Relaxed structures: F-43m GaSb(110) on P-4m2 CdZnTe2(112) [zincblende (110)]

2 cells of GaSb(110) on 1 of CdZnTe2(112), with [001] along [1-10]; the film is strained by +3.5% and +2.5% in the plane and −1.4% along its normal. The learned potential PET-MAD placed the film on the substrate, for up to three pairs of terminations. DFT then relaxed up to 6 Å on each side of the interface, with the rest of the substrate held and the rest of the film rigid, and the same atoms of each slab alone.

The strained slab of F-43m GaSb(110) alone (22 Ga and 22 Sb atoms), relaxed in r2SCAN+rVV10:
44
Lattice="6.2657 0 0 0 8.9427 0 0 0 35.84" pbc="T T F"
Sb 1.591 4.457 7.056
Sb 1.592 8.928 7.054
Ga 2.85 2.222 7.798
Ga 2.852 6.693 7.8
Ga 0.189 4.463 9.329
Ga 0.19 8.935 9.329
Sb 4.929 2.227 9.414
Sb 4.93 6.699 9.416
Ga 3.288 2.226 11.534
Sb 1.751 4.463 11.521
Ga 3.288 6.697 11.535
Sb 1.752 8.934 11.52
Sb 4.899 2.224 13.661
Ga 0.162 4.46 13.661
Sb 4.899 6.695 13.661
Ga 0.162 8.931 13.661
Ga 3.295 2.224 15.791
Sb 1.766 4.459 15.791
Ga 3.295 6.696 15.791
Sb 1.766 8.931 15.791
Sb 4.899 2.224 17.921
Ga 0.162 4.46 17.921
Sb 4.899 6.695 17.921
Ga 0.162 8.931 17.921
Ga 3.295 2.224 20.051
Sb 1.766 4.459 20.051
Ga 3.295 6.696 20.051
Sb 1.766 8.931 20.051
Sb 4.899 2.224 22.181
Ga 0.162 4.46 22.181
Sb 4.899 6.695 22.181
Ga 0.162 8.931 22.181
Ga 3.287 2.232 24.309
Sb 1.749 4.467 24.322
Ga 3.287 6.703 24.309
Sb 1.749 8.938 24.322
Sb 4.931 2.237 26.426
Sb 4.931 6.708 26.426
Ga 0.187 0.002 26.514
Ga 0.187 4.473 26.514
Ga 2.851 2.233 28.041
Ga 2.851 6.704 28.041
Sb 1.591 4.469 28.786
Sb 1.591 8.941 28.786
